Relaxed point defects in Ag2BeSnTe4 (I-4)

Each is one defect in a periodic cell, named by the atoms that it adds and removes. Nearby atoms may have rearranged, and its site needn't be the most stable one. Unless it was free, the lattice is the bulk crystal's, which may come from another functional.

One Te vacancy (Ag12Be6Sn6Te23, charge +1, atomic moments summing to 0.7 μB), relaxed in r2SCAN+rVV10:
47
Lattice="-9.4666 3.1555 -5.9824 -3.1555 9.4666 5.9824 3.1555 9.4666 -5.9824" pbc="T T T"
Ag -6.226 9.486 -9.068
Sn -3.383 12.93 -8.802
Te -1.487 11.242 -7.466
Te -4.849 7.777 -7.391
Te -7.756 11.108 -7.387
Te -7.761 17.5 -7.329
Ag -3.103 9.5 -6.089
Be -6.174 6.246 -6.05
Be -0.002 12.526 -6.041
Ag -9.396 21.995 -5.961
Ag -9.424 9.356 -5.941
Be -6.728 12.307 -5.621
Te -4.822 4.782 -4.689
Te -7.605 7.689 -4.653
Te 1.468 11.101 -4.662
Te -4.861 11.184 -4.668
Te -4.893 17.444 -4.697
Te -1.478 7.782 -4.633
Te -1.466 13.954 -4.636
Te -7.841 14.113 -4.632
Te -7.63 20.421 -4.582
Ag -9.747 6.702 -3.374
Ag -3.14 6.214 -3.086
Sn -6.273 9.453 -2.962
Sn -0.038 9.481 -2.966
Ag -9.5 12.613 -2.976
Ag -3.211 12.598 -2.974
Sn -6.283 15.747 -2.978
Sn -0.06 15.764 -2.995
Ag -3.225 18.884 -3.018
Te -4.445 8.026 -1.432
Te -8.016 10.918 -1.359
Te -1.735 4.587 -1.343
Te -1.729 10.946 -1.322
Te -10.913 14.32 -1.331
Te -4.567 14.328 -1.321
Te -1.745 17.254 -1.348
Be -9.461 9.492 -0.024
Be -3.099 9.453 0.033
Ag -6.23 12.549 -0.022
Ag -0.056 12.696 -0.028
Be -3.157 15.815 0.031
Ag -5.956 6.601 0.304
Te -1.684 7.968 1.358
Te -4.584 10.853 1.393
Te -1.728 14.379 1.379
Sn -3.149 12.621 3.006

Te in place of one Ag atom (Ag11Be6Sn6Te25, charge +3), relaxed in r2SCAN+rVV10:
48
Lattice="-9.4666 3.1555 -5.9824 -3.1555 9.4666 5.9824 3.1555 9.4666 -5.9824" pbc="T T T"
Te -6.314 12.63 -11.91
Ag -6.384 9.451 -8.97
Te -1.454 11.139 -7.376
Te -4.933 7.748 -7.347
Te -7.728 11.179 -7.339
Te -4.902 14.074 -7.3
Te -7.759 17.446 -7.334
Ag -9.43 9.486 -5.978
Ag -3.182 9.453 -6.001
Ag -9.456 15.722 -5.997
Ag -3.154 15.77 -5.983
Be -6.318 12.612 -5.942
Be -6.252 6.382 -5.819
Te -1.489 7.743 -4.651
Te -4.867 11.159 -4.652
Te -4.809 4.871 -4.624
Te -7.774 7.771 -4.592
Te 1.275 11.358 -4.554
Te -7.776 14.038 -4.623
Te -1.454 14.004 -4.641
Te -4.88 17.51 -4.639
Te -7.612 20.177 -4.534
Sn -6.287 3.23 -2.957
Ag -9.437 6.302 -2.98
Ag -3.178 6.357 -2.974
Sn -6.298 9.476 -2.969
Ag -9.473 12.591 -3.005
Ag -3.193 12.594 -3.018
Sn -6.338 15.766 -2.991
Sn -0.068 9.398 -2.942
Te -1.867 17.087 -1.458
Te -1.742 10.931 -1.363
Te -8.009 10.954 -1.36
Te -4.558 14.34 -1.389
Te -10.752 14.475 -1.409
Te -1.715 4.668 -1.346
Te -4.596 8.022 -1.314
Be -3.234 3.22 -0.164
Be -9.385 9.412 -0.134
Be -3.14 9.472 0.001
Ag -6.264 12.623 -0.008
Be -3.201 15.711 0.114
Te -1.684 8.049 1.33
Te -4.591 10.892 1.338
Te -1.684 14.295 1.338
Sn -3.077 6.266 2.914
Ag -6.315 9.494 2.929
Sn -3.229 12.664 2.97
